Relaxed structures: amorphous Sn59Ge30W11 oxide

A learned potential made each cell by melting and quenching, and DFT then relaxed it at 0 K.

A cell of the glass, with its volume free (Ge10O67Sn19W3), relaxed in r2SCAN+rVV10:
99
Lattice="10.9686 0 0 0 10.9686 0 0 0 10.9686" pbc="T T T"
Sn 4.708 0.827 0
O 7.465 5.753 0.033
Sn 9.996 2.452 0.142
O 8.564 8.19 0.108
O 0.848 1.383 0.222
O 6.347 1.99 0.477
O 4.896 4.873 0.456
O 3.003 10.875 0.571
Sn 2.056 2.909 0.737
O 1.304 9.016 0.818
O 4.096 8.09 0.877
O 9.332 0.669 0.984
Sn 6.736 4.093 1.033
O 6.968 10.189 1.01
O 8.408 2.959 1.319
O 0.19 3.59 1.364
O 9.985 6.621 1.427
Ge 8.136 6.855 1.428
W 7.611 0.865 1.469
O 6.365 7.449 1.589
Ge 2.61 8.301 1.832
Sn 0.673 5.543 1.932
O 4.958 0.181 1.957
O 2.503 4.507 1.958
Sn 5.571 9.175 2.185
O 3.147 2.035 2.333
O 7.668 5.391 2.519
O 1.775 7.042 2.644
O 5.731 3.559 2.751
Ge 3.389 0.256 2.937
O 8.533 8.061 2.926
O 1.629 10.927 2.902
O 3.564 9.272 2.995
O 7.489 0.963 3.165
Sn 3.787 3.71 3.294
O 10.178 1.372 3.571
O 10.81 4.871 3.663
Sn 9.678 3.203 4.004
O 6.313 9.386 4.027
O 4.536 5.484 4.059
Ge 0.613 0.53 4.217
Sn 6.554 4.87 4.187
O 4.253 0.456 4.492
O 7.881 3.495 4.567
W 8.197 7.785 4.663
O 6.695 6.857 4.791
O 1.528 1.811 4.914
O 0.276 9.999 5.071
O 3.952 3.161 5.186
O 9.354 6.562 5.241
Ge 5.585 10.516 5.234
O 0.862 7.344 5.257
O 2.005 4.668 5.502
Sn 0.218 5.495 5.676
O 8.512 9.216 5.702
O 10.267 3.679 5.867
O 6.928 0.476 5.972
Sn 3.959 5.136 6.015
O 5.995 4.684 6.205
W 1.021 8.79 6.379
Sn 2.406 2.55 6.51
O 2.503 9.728 6.485
O 5.134 9.632 6.653
O 4.213 6.888 6.843
O 9.497 0.671 6.936
Ge 8.126 10.542 6.885
O 3.684 1.363 7.347
O 3.285 4.073 7.638
O 10.772 9.326 7.585
O 0.721 2.099 7.67
Ge 6.948 4.747 7.72
O 7.834 6.264 7.709
O 1.635 7.472 7.728
Sn 9.967 3.193 7.848
O 8.031 3.397 7.772
O 0.195 5.031 7.754
Sn 3.922 10.528 7.978
Ge 3.331 7.429 8.237
Sn 10.854 0.248 8.397
O 8.131 9.594 8.36
O 5.819 4.496 9.035
O 1.826 10.943 9.036
Sn 8.04 7.705 9.072
O 3.582 8.909 9.061
O 5.312 0.127 9.314
O 9.675 1.643 9.311
O 10.086 6.993 9.287
Sn 3.874 4.263 9.515
Ge 0.312 5.413 9.511
O 6.123 7.84 9.471
O 3.666 6.298 9.589
O 10.062 4.12 9.84
O 1.821 4.161 10.018
O 10.748 10.016 10.209
O 3.705 2.526 10.575
Sn 5.325 6.763 10.843
Ge 1.439 10.642 10.767
O 0.991 6.392 10.885
Sn 10.603 8.057 10.927

A cell of the glass, with its volume free (Ge9O68Sn19W4), relaxed in r2SCAN+rVV10:
100
Lattice="11.0869 0 0 0 11.0869 0 0 0 11.0869" pbc="T T T"
Ge 5.189 1.255 0.038
Sn 0.735 6.441 0.018
O 10.145 9.644 0.134
O 2.659 5.498 0.208
O 1.956 10.602 0.235
O 6.656 0.386 0.509
O 8.868 6.519 0.633
O 6.157 7.934 0.584
Sn 10.813 3.335 0.708
O 8.9 3.118 0.809
Sn 4.221 6.752 0.864
O 1.545 2.751 1.084
O 4.009 1.196 1.282
O 5.824 5.582 1.314
O 3.844 8.588 1.398
O 0.526 7.784 1.531
Sn 2.042 9.226 1.698
O 8.984 0.476 1.795
O 0.298 5.125 1.759
Sn 2.469 4.273 1.922
Sn 7.424 6.929 1.928
O 4.386 3.679 2.008
O 7.944 9.038 2.09
Sn 9.961 8.883 2.237
O 0.325 10.275 2.341
O 6.656 2.339 2.491
Sn 7.307 10.935 2.517
W 6.108 4.002 2.588
O 3.125 6.1 2.604
O 7.728 4.936 2.702
Ge 3.988 0.705 2.929
O 9.203 7.136 3.094
O 2.656 10.74 3.081
Sn 10.063 5.373 3.421
O 5.459 10.912 3.374
O 10.358 3.363 3.504
O 6.064 7.014 3.582
O 1.89 8.522 3.734
O 2.05 3.839 3.835
O 3.717 1.816 4.235
Sn 2.177 6.659 4.261
Sn 0.987 10.318 4.295
Ge 0.69 2.885 4.434
O 5.578 4.186 4.36
O 10.19 9.434 4.366
O 7.688 10.62 4.487
O 0.387 6.065 4.645
O 0.766 1.174 4.811
O 8.835 5.149 5.104
Ge 4.803 2.796 5.19
O 3.785 6.345 5.345
W 5.891 7.455 5.337
O 5.083 9.044 5.43
O 6.211 1.835 5.46
Sn 5.944 10.946 5.548
O 7.547 8.001 5.626
Sn 8.913 9.629 5.884
O 0.62 3.494 6.111
O 1.512 9.956 6.161
O 3.7 3.51 6.376
O 9.062 2.585 6.657
W 8.705 4.333 6.675
O 9.866 0.222 6.847
O 4.494 0.175 6.893
O 5.67 6.476 6.883
O 7.357 10.585 6.971
Ge 1.984 3.235 7.18
O 7.028 4.28 7.207
Sn 0.713 0.151 7.34
Sn 3.849 5.57 7.273
O 9.678 8.625 7.378
O 2.831 7.228 7.659
Sn 8.241 1.08 7.873
O 1.797 1.679 7.944
O 9.518 5.265 7.957
O 6.311 1.965 8.135
O 2.224 4.663 8.096
Ge 4.498 10.721 8.53
O 4.89 4.436 8.673
O 3.039 9.784 8.726
W 6.364 3.521 9.107
Ge 3.019 8.092 9.111
O 0.246 10.349 9.074
O 5.842 9.751 9.173
Sn 9.559 9.089 9.274
O 8.321 2.475 9.37
O 7.824 7.796 9.387
O 8.571 10.935 9.493
O 4.304 0.932 9.679
O 10.504 7.313 9.716
O 7.342 4.918 9.765
O 4.596 7.34 9.787
Sn 9.053 5.91 9.861
Ge 6.208 8.234 9.951
O 10.803 4.802 10.341
O 1.971 7.904 10.461
O 10.689 1.376 10.804
O 5.844 2.876 10.78
Ge 0.352 10.861 10.811
Sn 8.605 1.287 11.072

A cell of the glass, with its volume free (Ge10O70Sn19W4), relaxed in r2SCAN+rVV10:
103
Lattice="11.3599 0 0 0 11.3599 0 0 0 11.3599" pbc="T T T"
Ge 7.633 9.849 0.432
O 9.673 0.972 0.459
O 5.906 1.538 0.643
O 9.412 9.703 0.592
Sn 4.269 2.703 0.667
Sn 10.496 5.052 0.693
Ge 6.922 6.596 0.739
O 4.413 9.127 0.809
O 0.025 3.149 0.93
O 0.405 9.851 0.933
O 7.04 8.329 1.148
O 10.789 7.11 1.343
O 2.995 1.475 1.539
O 8.435 6.144 1.495
O 5.492 6.231 1.646
O 7.024 10.622 1.946
W 10.626 8.733 1.993
Ge 6.506 1.018 2.17
O 9.535 4.068 2.212
O 4.209 3.805 2.315
Sn 9.873 2.1 2.433
Ge 3.924 9.098 2.475
O 11.125 0.622 2.761
O 7.961 1.686 2.767
Ge 5.382 4.925 2.838
O 2.902 7.728 2.772
O 9.102 8.884 2.951
O 3.08 10.503 2.975
Ge 3.43 0.854 3.112
O 6.939 4.269 3.177
O 5.208 1.028 3.352
Sn 8.54 5.437 3.393
O 0.264 8.74 3.446
Sn 7.163 8.923 3.426
O 5.244 8.698 3.573
O 10.493 6.094 3.838
O 0.265 3.576 3.887
O 2.134 5.423 3.86
O 2.283 1.419 4.322
O 7.682 7.114 4.31
O 4.964 5.727 4.395
O 9.774 2.021 4.584
W 0.512 5.138 4.584
Sn 3.235 7.011 4.554
Sn 0.274 0.773 4.693
O 7.325 10.1 4.997
O 1.311 10.517 5.212
O 3.84 3.129 5.422
O 8.616 4.92 5.358
O 10.153 10.62 5.43
O 1.206 7.211 5.483
Sn 0.159 8.97 5.514
O 4.437 0.381 5.748
Sn 8.586 2.94 5.932
O 3.337 8.621 5.883
O 6.559 3.08 6.121
Sn 4.846 4.584 6.143
Ge 8.539 10.683 6.072
O 0.742 1.862 6.325
O 3.386 6.057 6.334
Sn 8.195 6.779 6.31
Sn 2.829 1.737 6.417
O 0.352 4.855 6.388
O 7.905 0.937 6.481
O 9.88 7.899 6.494
Sn 5.926 1.198 6.793
Sn 3.797 10.207 7.004
O 6.732 7.876 7.052
Sn 2.26 7.415 7.341
O 9.675 2.973 7.515
O 0.684 8.865 7.53
O 2.5 0.163 7.601
Sn 0.25 3.285 7.654
O 8.662 9.975 7.701
O 5.745 10.586 7.679
O 2.327 3.26 7.844
O 8.341 5.557 7.885
O 5.097 4.887 8.042
O 4.642 1.963 8.056
O 3.339 8.747 8.443
Sn 10.259 8.75 8.477
Sn 6.919 9.171 8.582
O 1.855 6.119 8.779
Sn 3.963 3.588 9.032
O 8.542 7.938 9.332
Ge 8.368 6.12 9.512
O 0.014 3.133 9.583
O 10.507 10.504 9.597
O 5.488 8.442 9.821
O 11.051 7.638 9.92
O 7.304 10.391 10.218
O 3.639 10.73 10.154
Ge 1.178 6.8 10.253
O 9.53 5.167 10.364
O 6.867 6.123 10.441
W 3.858 9.052 10.375
O 5.064 3.835 10.632
O 2.676 2.985 10.672
O 2.357 8.004 10.821
O 0.886 0.833 10.942
Ge 0.987 2.634 10.909
W 10.832 11.105 11.243
O 0.963 5.468 11.352

A cell of the glass, with its volume free (Ge10O67Sn19W3), relaxed in r2SCAN+rVV10:
99
Lattice="10.8741 0 0 0 10.8741 0 0 0 10.8741" pbc="T T T"
Ge 9.833 0.402 0.176
O 2.548 4.563 0.179
O 10.131 3.662 0.321
Sn 1.176 3.019 0.357
O 9.239 9.651 0.465
Sn 4.037 0.719 0.608
O 4.843 2.492 0.56
Sn 4.249 5.783 0.623
O 5.827 7.067 0.887
O 0.164 1.294 1.182
O 0.309 8.215 1.252
O 3.077 7.174 1.355
Sn 8.515 3.304 1.538
O 7.806 5.123 1.636
O 8.506 1.171 1.693
O 8.144 7.532 1.664
O 2.796 0.319 2.063
Ge 1.57 7.276 2.142
O 1.483 2.926 2.374
Sn 9.461 8.806 2.358
O 5.394 0.435 2.527
O 5.124 5.05 2.523
O 0.627 5.82 2.482
Sn 6.57 6.683 2.722
W 7.114 0.63 2.948
O 6.843 2.729 2.855
O 7.765 9.836 2.895
O 10.557 10.489 2.965
W 0.103 1.365 3.128
O 9.911 2.893 3.123
Ge 5.404 3.595 3.528
Ge 3.287 0.944 3.611
O 3.968 2.574 3.632
O 1.889 8.266 3.568
Sn 1.214 4.407 3.701
O 5.443 8.074 3.724
O 9.979 7.988 4.107
O 1.563 1.32 4.205
O 2.891 5.342 4.235
O 7.597 6.417 4.323
O 7.313 0.834 4.68
Ge 0.67 8.221 4.832
O 3.548 10.609 4.796
O 9.973 1.142 4.906
O 5.586 4.265 5.165
O 0.564 3.859 5.431
O 8.375 3.9 5.397
Ge 5.461 8.314 5.411
Ge 2.825 6.17 5.768
O 0.7 9.677 5.801
O 1.24 6.925 5.9
Sn 7.426 5.476 5.986
O 5.436 1.704 6.104
Sn 9.857 2.856 6.106
O 5.603 9.929 6.102
O 4.143 7.328 6.193
Ge 10.302 10.765 6.215
O 8.707 9.959 6.364
O 6.666 7.608 6.576
Sn 3.913 0.303 6.659
Sn 6.984 0.502 6.739
O 3.029 2.14 6.978
Sn 4.82 3.418 7.002
O 3.231 4.95 6.99
O 8.933 6.518 7.136
O 0.117 1.192 7.218
O 8.423 1.744 7.203
O 6.007 5.195 7.433
Sn 8.269 8.387 7.742
O 9.833 3.762 7.897
O 2.525 10.498 7.915
O 5.173 0.545 8.305
Sn 5.3 6.864 8.278
O 10.097 8.808 8.422
Sn 1.77 1.348 8.461
O 6.455 2.847 8.485
O 0.999 5.88 8.486
O 4.657 8.695 8.503
O 7.27 10.033 8.472
Sn 9.986 5.635 8.655
O 4.142 3.488 8.949
Sn 8.422 2.848 9.04
Sn 2.531 4.774 8.959
O 1.196 3.166 9.151
O 7.069 7.42 9.219
Ge 5.602 9.962 9.175
O 8.328 4.919 9.526
O 3.816 6.282 9.474
O 9.409 1.255 9.645
O 1.595 8.076 9.771
Ge 5.678 3.242 10.073
W 0.04 8.639 10.116
O 9.692 7.018 10.198
O 0.422 10.456 10.168
O 2.441 1.42 10.443
O 5.817 4.948 10.491
O 7.373 2.747 10.791
Sn 7.693 6.341 10.863
O 5.331 10.25 10.867

A cell of the glass, with its volume free (Ge9O68Sn19W4), relaxed in r2SCAN+rVV10:
100
Lattice="11.2021 0 0 0 11.2021 0 0 0 11.2021" pbc="T T T"
O 5.243 0.186 0.061
Ge 1.781 1.212 0.104
O 7.029 3.895 0.067
Ge 4.722 9.77 0.246
O 9.696 3.277 0.35
O 0.033 0.875 0.393
O 8.064 1.372 0.397
O 3.383 4.853 0.45
O 0.867 4.971 0.536
O 3.014 9.753 0.578
Ge 7.39 5.306 1.046
O 0.911 8.47 1.147
O 6.037 6.508 1.201
O 9.463 8.162 1.299
O 2.604 1.461 1.584
O 9.163 5.422 1.558
O 5.414 8.939 1.605
Sn 9.793 1.681 1.654
O 3.184 7.206 1.686
Sn 2.08 5.507 2.074
Ge 2.462 8.95 2.069
Sn 10.603 9.587 2.259
O 9.491 11.138 2.465
O 0.049 2.577 2.704
O 6.824 4.599 2.733
Ge 1.754 2.388 2.856
Sn 9.856 6.774 2.938
W 6.223 7.881 2.899
O 1.248 10.245 2.87
O 8.306 2.294 3.003
O 0.594 6.266 3.036
O 2.581 3.914 3.143
O 7.776 7.031 3.123
O 3.483 9.332 3.462
O 6.811 9.486 3.699
W 6.998 3.178 3.783
O 10.274 8.474 3.821
O 5.406 2.328 3.863
O 5.158 7.116 3.981
O 2.406 1.462 4.185
O 9.548 5.643 4.589
Sn 2.404 10.609 4.563
Ge 7.255 10.093 5.242
O 10.96 0.388 5.283
O 7.758 0.597 5.415
Sn 3.969 2.451 5.37
O 7.518 3.626 5.43
O 3.887 0.274 5.624
O 4.551 4.335 5.832
O 8.884 9.659 5.815
O 1.812 9.389 5.979
W 9.555 0.168 6.25
W 10.187 5.767 6.263
O 6.006 9.654 6.364
O 2.434 2.659 6.542
O 0.163 6.993 6.475
O 5.584 1.743 6.648
O 10.896 4.139 6.665
O 9.109 1.989 6.97
O 3.032 6.816 7.133
Sn 7.184 2.652 7.262
O 5.963 6.827 7.29
Ge 2.482 8.451 7.287
O 8.827 6.007 7.401
Sn 4.807 11.183 7.355
Sn 4.424 5.414 7.499
O 3.985 9.336 7.848
O 6.388 4.308 7.946
O 10.059 10.77 7.861
O 0.667 1.632 8.239
Sn 10.48 3.064 8.29
Sn 5.863 8.574 8.263
Sn 2.58 2.321 8.436
O 1.347 8.865 8.562
O 6.292 10.55 8.657
O 3.99 1.053 8.777
O 3.08 4.334 8.769
Sn 7.291 5.891 8.764
O 7.697 7.959 8.901
O 7.108 1.963 9.242
O 8.889 4.111 9.226
O 0.342 4.482 9.394
Sn 11.021 0.16 9.541
O 9.654 1.672 9.547
O 5.276 5.934 9.522
O 1.798 0.035 10.011
O 2.363 6.648 10.176
O 10.518 6.985 10.157
Sn 6.983 0.221 10.344
Ge 2.05 4.71 10.286
Sn 0.968 8.16 10.329
O 4.92 8.444 10.254
O 10.556 9.56 10.316
O 2.068 2.744 10.406
Ge 8.267 2.802 10.465
Sn 8.89 8.288 10.569
O 8.123 6.195 10.667
Sn 10.208 5.128 10.903
O 7.688 9.756 11.039
Sn 4.328 6.603 11.138

A cell of the glass, with its volume free (Ge10O67Sn19W3), relaxed in r2SCAN+rVV10:
99
Lattice="10.8201 0 0 0 10.8201 0 0 0 10.8201" pbc="T T T"
O 0.591 1.082 0.177
W 10.243 2.422 0.286
O 9.134 6.758 0.408
Ge 9.38 8.566 0.405
O 3.764 7.204 0.453
O 6.597 3.356 0.582
O 9.048 4.3 0.593
O 1.025 6.47 0.579
Sn 7.365 5.383 0.737
O 0.52 3.74 0.807
Ge 10.435 5.483 0.854
O 0.079 9.432 1.04
O 6.516 0.144 1.104
Sn 4.615 3.552 1.056
O 8.953 1.677 1.301
O 2.895 4.379 1.272
O 5.671 8.317 1.487
O 5.531 5.345 1.794
O 8.395 8.818 1.827
Sn 7.058 1.934 1.982
O 2.555 9.285 1.955
Sn 3.929 7.917 2.49
O 5.117 2.212 2.556
Ge 0.965 9.438 2.604
O 10.42 5.495 2.68
O 7.749 5.811 2.737
Sn 6.857 9.535 2.78
O 2.667 6.652 3.289
O 0.287 0.06 3.375
O 7.807 3.191 3.438
O 7.308 0.593 3.504
O 0.1 8.182 3.452
Ge 6.149 5.524 3.553
O 4.749 9.469 3.636
O 2.589 1.95 3.797
Sn 9.071 4.742 3.981
O 4.96 4.262 4.144
Sn 0.808 6.503 4.118
O 5.049 6.793 4.107
O 1.663 4.677 4.256
O 7.438 8.577 4.409
O 10.078 2.964 4.532
Sn 4.429 2.29 4.564
O 2.057 9.684 4.779
Sn 8.334 1.785 4.883
Sn 3.502 5.396 4.95
Sn 1.347 2.891 5.012
O 7.282 5.257 5.074
Ge 3.753 9.918 5.059
Ge 0.371 10.468 5.099
O 9.289 0.069 5.3
O 10.146 5.788 5.339
O 4.357 0.601 5.622
O 6.396 2.253 5.61
O 3.233 3.484 5.901
O 2.272 6.676 5.865
O 0.809 1.146 6.039
O 10.66 9.041 6.017
Sn 8.282 9.228 6.012
O 4.059 8.761 6.413
O 8.649 2.05 6.95
Sn 6.813 5.767 6.931
O 6.693 7.712 6.905
O 6.861 10.479 6.944
O 0.355 3.648 6.997
O 4.693 5.529 6.975
Sn 6.625 1.745 7.54
O 0.272 6.974 7.467
W 10.462 5.31 7.645
O 8.695 5.444 7.578
Sn 2.775 7.47 7.622
Sn 10.582 1.745 7.695
Sn 5.554 9.151 7.741
O 8.881 8.614 7.76
Ge 10.636 8.768 7.856
O 4.595 2.42 8.034
O 6.519 4.035 7.995
O 1.661 9.026 8.148
Ge 4.728 4.186 8.217
O 4.563 0.021 8.305
O 10.669 10.712 8.436
O 1.915 1.77 8.573
O 2.364 5.806 8.641
O 4.434 7.823 8.835
W 3.445 1.115 9.23
O 6.989 1.234 9.407
O 9.79 2.529 9.372
O 10.632 5.084 9.352
O 10.621 8.395 9.711
O 6.188 9.22 9.76
O 4.364 4.592 9.881
O 6.516 6.495 10.148
Sn 0.897 10.053 10.092
O 2.799 10.493 10.177
O 8.785 10.004 10.289
Ge 7.179 10.601 10.328
Ge 5.322 7.742 10.523
Sn 2.629 5.647 10.605
O 4.072 1.968 10.661
